Relaxed structures from a DFT study of one Ag atom on free-standing monolayer h-BN with a four-atom hole (one B and its three neighbours)

They can include metastable forms and reference structures, such as a clean host or a free molecule. Learned potentials proposed many of the starting structures, and made any amorphous part.

A slab (AgB35N33, net moment 1 μB), relaxed in r2SCAN+rVV10:
69
Lattice="14.9964 0 0 -7.4982 12.9873 0 0 0 14" pbc="T T F"
N 2.235 1.292 6.324
N 12.653 1.345 6.27
N 4.891 1.409 6.332
N 7.46 1.426 6.329
N 10.024 1.418 6.313
B -1.071 2.131 6.31
B 0.977 2.111 6.337
B 3.581 2.069 6.328
B 6.178 2.134 6.322
B 8.74 2.137 6.307
B 11.325 2.095 6.28
N 3.664 3.534 6.332
N -1.257 3.571 6.319
N 6.197 3.579 6.306
N 8.722 3.583 6.283
N 11.251 3.553 6.273
B -0.034 4.327 6.348
B 4.935 4.286 6.322
B 7.46 4.309 6.29
B 9.983 4.294 6.277
B 12.483 4.292 6.3
N -2.529 5.745 6.314
N 4.963 5.75 6.328
N 7.463 5.764 6.283
N 9.964 5.754 6.279
B -1.284 6.477 6.347
B 6.22 6.503 6.307
B 8.709 6.501 6.277
B 11.215 6.477 6.301
N -3.788 7.927 6.314
N 6.239 7.975 6.313
N 8.701 7.969 6.273
B -2.532 8.639 6.347
B 9.957 8.667 6.3
B 7.475 8.763 6.28
N -5.036 10.116 6.319
N 7.49 10.288 6.27
B -3.77 10.797 6.348
B -6.189 10.997 6.31
B -5.183 12.78 6.337
N 1.181 3.555 6.356
B 2.437 4.281 6.353
N 2.463 5.739 6.367
N -0.031 5.761 6.36
B 1.223 6.477 6.377
B 3.717 6.476 6.36
N -1.281 7.92 6.362
N 1.225 7.921 6.395
N 3.732 7.93 6.385
B -0.028 8.644 6.388
B 2.477 8.644 6.407
B 4.985 8.677 6.374
N -2.526 10.083 6.36
N -0.027 10.09 6.395
N 2.475 10.089 6.428
N 4.99 10.127 6.42
B -1.279 10.81 6.377
B 1.225 10.813 6.407
B 3.722 10.809 6.433
B 6.169 10.985 6.389
N -3.83 12.235 6.356
N 3.766 12.248 6.42
N -1.298 12.254 6.367
N 1.234 12.257 6.385
B 5.098 12.84 6.389
B -2.574 12.96 6.353
B -0.033 12.97 6.36
B 2.507 12.968 6.374
Ag 7.02 12.713 7.73

A slab (AgB35N33, net moment 1 μB), relaxed in r2SCAN+rVV10:
69
Lattice="14.9964 0 0 -7.4982 12.9873 0 0 0 14" pbc="T T F"
B 7.496 0 6.444
N 2.307 1.335 6.376
N 12.69 1.33 6.377
N 4.936 1.431 6.411
N 7.497 1.444 6.418
N 10.058 1.43 6.407
B -1.038 2.127 6.431
B 1.037 2.129 6.432
B 3.633 2.099 6.396
B 11.362 2.097 6.394
B 6.218 2.154 6.41
B 8.776 2.154 6.407
N 3.707 3.562 6.411
N 6.235 3.601 6.4
N 8.759 3.6 6.397
N 11.288 3.56 6.406
B -2.477 4.299 6.442
B 2.475 4.3 6.446
B 4.974 4.31 6.41
B 7.497 4.329 6.399
B 10.02 4.309 6.405
N 4.998 5.772 6.421
N 7.497 5.786 6.399
N 9.996 5.772 6.415
B 3.747 6.494 6.445
B 6.253 6.524 6.409
B 8.741 6.524 6.407
B 11.246 6.494 6.441
N 6.266 7.996 6.409
N 8.726 7.996 6.409
B -5.015 8.694 6.447
B 5.01 8.693 6.445
B 7.496 8.791 6.395
N 7.494 10.322 6.376
B -6.178 11.025 6.436
B 6.171 11.024 6.43
B -5.138 12.825 6.437
B 5.136 12.82 6.429
B -2.539 12.982 6.45
B 2.535 12.981 6.443
N -1.221 3.572 6.465
N 1.219 3.574 6.467
B -0.001 4.336 6.477
N -2.498 5.756 6.453
N -0.002 5.772 6.48
N 2.495 5.757 6.458
B -1.255 6.49 6.473
B 1.251 6.49 6.475
N -3.764 7.947 6.456
N -1.255 7.935 6.478
N 1.251 7.935 6.479
N 3.759 7.947 6.458
B -2.507 8.658 6.476
B -0.002 8.658 6.482
B 2.502 8.657 6.475
N -5.017 10.145 6.473
N -2.502 10.102 6.485
N -0.002 10.105 6.48
N 2.497 10.101 6.48
N 5.011 10.144 6.465
B -3.746 10.82 6.484
B -1.254 10.828 6.477
B 1.249 10.827 6.474
B 3.741 10.819 6.476
N -3.797 12.258 6.474
N -1.267 12.271 6.46
N 1.263 12.271 6.456
N 3.793 12.257 6.464
Ag -7.469 12.98 7.624

A slab (AgB35N33, net moment 1 μB), relaxed in r2SCAN+rVV10:
69
Lattice="14.9964 0 0 -7.4982 12.9873 0 0 0 14" pbc="T T F"
B 7.495 0.004 7.002
B 10.025 0.015 7.001
B 12.548 0.015 7.002
N 2.314 1.338 7.006
N 4.927 1.426 7.005
N 7.482 1.444 7.002
N 10.03 1.45 7.002
N 12.593 1.444 7.006
B 0.979 2.116 7.003
B 3.624 2.101 7.005
B 6.204 2.15 7.003
B -1.041 2.159 7.005
B 8.754 2.161 7.002
B 11.308 2.162 7.004
N -1.22 3.61 7.001
N 1.196 3.58 7
N 3.693 3.558 7.003
N 6.221 3.592 7.003
N 8.744 3.602 7.002
N 11.264 3.604 7.002
B -2.475 4.318 7.001
B 2.45 4.293 7
B 4.956 4.296 7.003
B 7.483 4.315 7.002
B 10.006 4.319 7.002
B -0.003 4.361 6.999
N -2.49 5.773 6.999
N 0.004 5.8 6.998
N 2.489 5.759 6.999
N 4.987 5.756 7.001
N 7.492 5.766 7.002
N 9.999 5.769 7.001
B -3.742 6.489 7
B -1.245 6.506 6.999
B 1.256 6.505 6.998
B 3.742 6.486 7
B 6.242 6.488 7.002
B 8.747 6.487 7.002
N -3.747 7.941 7.001
N 3.767 7.946 6.999
N 8.751 7.942 7.003
N -1.242 7.951 6.999
N 1.266 7.955 6.998
N 6.265 7.951 7.001
B -4.998 8.66 7.003
B -2.493 8.661 7.001
B 0.012 8.671 6.999
B 2.518 8.672 6.998
B 5.021 8.675 7
B 7.518 8.681 7.003
N -4.998 10.116 7.004
N -2.492 10.105 7.002
N 0.015 10.117 6.999
N 2.529 10.122 6.999
N 5.046 10.139 7
N 7.542 10.163 7.004
B -3.736 10.814 7.003
B -1.241 10.832 7.001
B 1.269 10.839 6.999
B 3.779 10.842 6.999
B -6.187 10.911 7.004
B 6.28 10.883 7.001
N -3.796 12.25 7.004
N -1.265 12.272 7.002
N 1.266 12.281 7
N 3.801 12.286 7
B -5.101 12.876 7.005
Ag 7.262 12.86 6.994
B -2.537 12.98 7.004

A slab (AgB35N33, net moment 1 μB), relaxed in r2SCAN+rVV10:
69
Lattice="14.9964 0 0 -7.4982 12.9873 0 0 0 14" pbc="T T F"
Ag -0.017 0.036 7.006
B 7.499 0.001 6.998
B 10.026 0.001 6.998
N 2.41 1.382 6.997
N 4.968 1.435 6.997
N 7.498 1.443 6.998
N 10.027 1.438 6.999
N 12.581 1.391 6.999
B -1.132 2.12 7.001
B 1.131 2.116 6.996
B 3.69 2.126 6.996
B 11.302 2.132 7
B 6.233 2.16 6.997
B 8.762 2.161 6.999
N -1.225 3.567 7.001
N 1.225 3.564 6.996
N 3.728 3.581 6.995
N 6.242 3.605 6.997
N 8.754 3.607 7
N 11.268 3.585 7.002
B -2.483 4.303 7.002
B 0.001 4.323 6.998
B 2.484 4.301 6.995
B 4.986 4.319 6.995
B 7.498 4.332 6.999
B 10.01 4.322 7.001
N -2.495 5.758 7.003
N 0.002 5.763 6.999
N 2.498 5.757 6.994
N 5 5.775 6.994
N 7.499 5.784 6.999
N 9.998 5.776 7.002
B -3.748 6.495 7.003
B -1.249 6.487 7.001
B 1.253 6.487 6.997
B 3.751 6.494 6.994
B 6.253 6.515 6.996
B 8.746 6.516 7.001
N -3.757 7.948 7.003
N -1.249 7.933 7.002
N 1.255 7.934 6.997
N 3.762 7.948 6.994
N 6.263 7.975 6.996
N 8.739 7.974 7.001
B -5.01 8.688 7.002
B -2.501 8.658 7.002
B 0.003 8.657 6.999
B 2.506 8.659 6.995
B 5.016 8.689 6.995
B 7.502 8.739 6.998
N -5.015 10.145 7.001
N -2.5 10.102 7.001
N 0.003 10.103 6.999
N 2.507 10.105 6.996
N 5.023 10.147 6.995
N 7.504 10.224 6.998
B -3.745 10.822 7.001
B -1.249 10.826 7
B 1.255 10.827 6.998
B 3.752 10.825 6.996
B -6.211 10.968 7
B 6.224 10.961 6.997
N -3.79 12.261 6.999
N -1.261 12.269 6.999
N 1.264 12.27 6.998
N 3.794 12.265 6.997
B -5.097 12.888 6.998
B 5.093 12.903 6.999
B -2.527 12.985 6.998

A slab (AgB35N33, net moment 1 μB), relaxed in r2SCAN+rVV10:
69
Lattice="14.9964 0 0 -7.4982 12.9873 0 0 0 14" pbc="T T F"
N 10.061 1.44 6.248
N 12.692 1.368 6.214
B 11.362 2.117 6.217
B -1.031 2.154 6.243
B 8.777 2.158 6.24
N -1.221 3.593 6.244
N 6.233 3.599 6.24
N 8.759 3.604 6.216
N 11.288 3.575 6.205
B -2.476 4.313 6.227
B 7.496 4.329 6.224
B 10.02 4.315 6.209
N -2.492 5.766 6.238
N 7.5 5.784 6.216
N 10.001 5.775 6.209
B -3.744 6.497 6.227
B 6.256 6.523 6.24
B 8.746 6.521 6.209
N -3.751 7.947 6.238
N 6.277 7.995 6.248
N 8.739 7.989 6.205
B -5.002 8.687 6.227
B 7.514 8.783 6.217
N -4.997 10.135 6.244
N 7.53 10.308 6.214
B -6.149 11.019 6.243
B 7.501 0.003 6.289
B 10.041 0.001 6.306
N 2.266 1.309 6.263
N 4.926 1.429 6.265
N 7.496 1.446 6.26
B 1.008 2.131 6.269
B 3.615 2.088 6.264
B 6.213 2.153 6.254
N 1.218 3.576 6.282
N 3.7 3.553 6.265
B 0.003 4.348 6.271
B 2.473 4.301 6.281
B 4.971 4.305 6.254
N 0.006 5.782 6.283
N 2.5 5.759 6.293
N 5 5.769 6.26
B -1.247 6.498 6.269
B 1.26 6.497 6.301
B 3.753 6.496 6.289
N -1.244 7.941 6.285
N 1.262 7.942 6.319
N 3.769 7.949 6.313
B -2.495 8.66 6.269
B 0.01 8.664 6.311
B 2.515 8.665 6.334
B 5.021 8.696 6.306
N -2.489 10.103 6.283
N 0.01 10.111 6.319
B -3.732 10.816 6.271
B -1.242 10.831 6.301
B 1.263 10.833 6.334
B 6.209 10.997 6.341
N -3.793 12.255 6.282
N -1.262 12.274 6.293
N 1.27 12.278 6.313
B -5.149 12.796 6.269
B 5.129 12.867 6.341
B -2.538 12.98 6.281
N 2.512 10.109 6.355
N 5.026 10.145 6.355
B 3.759 10.829 6.366
N 3.8 12.269 6.355
Ag 6.913 12.65 7.795

A slab (B35N33), relaxed in r2SCAN+rVV10:
68
Lattice="14.9964 0 0 -7.4982 12.9873 0 0 0 14" pbc="T T F"
B 7.497 -0.001 7
N 2.263 1.307 6.996
N 12.731 1.307 6.997
N 4.926 1.429 6.995
N 7.497 1.444 6.996
N 10.068 1.429 6.996
B -1.004 2.125 6.997
B 1.001 2.125 6.996
B 3.611 2.086 6.995
B 11.382 2.086 6.996
B 6.213 2.152 6.994
B 8.78 2.152 6.994
N -1.221 3.572 6.997
N 1.218 3.572 6.996
N 3.7 3.552 6.994
N 6.234 3.599 6.991
N 8.76 3.6 6.992
N 11.294 3.552 6.995
B -2.474 4.297 6.998
B -0.001 4.337 6.999
B 2.471 4.297 6.997
B 4.97 4.306 6.993
B 7.497 4.329 6.991
B 10.023 4.306 6.994
N -2.498 5.756 7.001
N -0.001 5.773 7.003
N 2.495 5.756 7.001
N 4.998 5.771 6.995
N 7.497 5.788 6.992
N 9.995 5.771 6.995
B -3.75 6.494 7
B -1.254 6.489 7.005
B 1.252 6.489 7.004
B 3.747 6.494 6.999
B 6.254 6.529 6.994
B 8.74 6.529 6.994
N -3.763 7.947 7.002
N -1.254 7.934 7.008
N 1.251 7.934 7.008
N 3.76 7.947 7.002
N 6.271 8.006 6.995
N 8.723 8.006 6.995
B -5.014 8.698 6.998
B -2.506 8.657 7.005
B -0.002 8.658 7.009
B 2.503 8.657 7.005
B 5.011 8.698 6.998
B 7.497 8.816 6.995
N -5.015 10.145 6.998
N -2.5 10.1 7.004
N -0.002 10.105 7.009
N 2.497 10.1 7.005
N 5.012 10.145 6.997
N 7.497 10.373 6.997
B -3.744 10.819 7
B -1.253 10.827 7.006
B 1.25 10.827 7.006
B 3.741 10.818 7
B -6.16 11.057 6.997
B 6.157 11.057 6.997
N -3.796 12.257 6.996
N -1.266 12.271 7.002
N 1.264 12.271 7.002
N 3.793 12.256 6.997
B -5.158 12.792 6.996
B 5.155 12.792 6.997
B -2.542 12.979 6.997
B 2.539 12.979 6.998
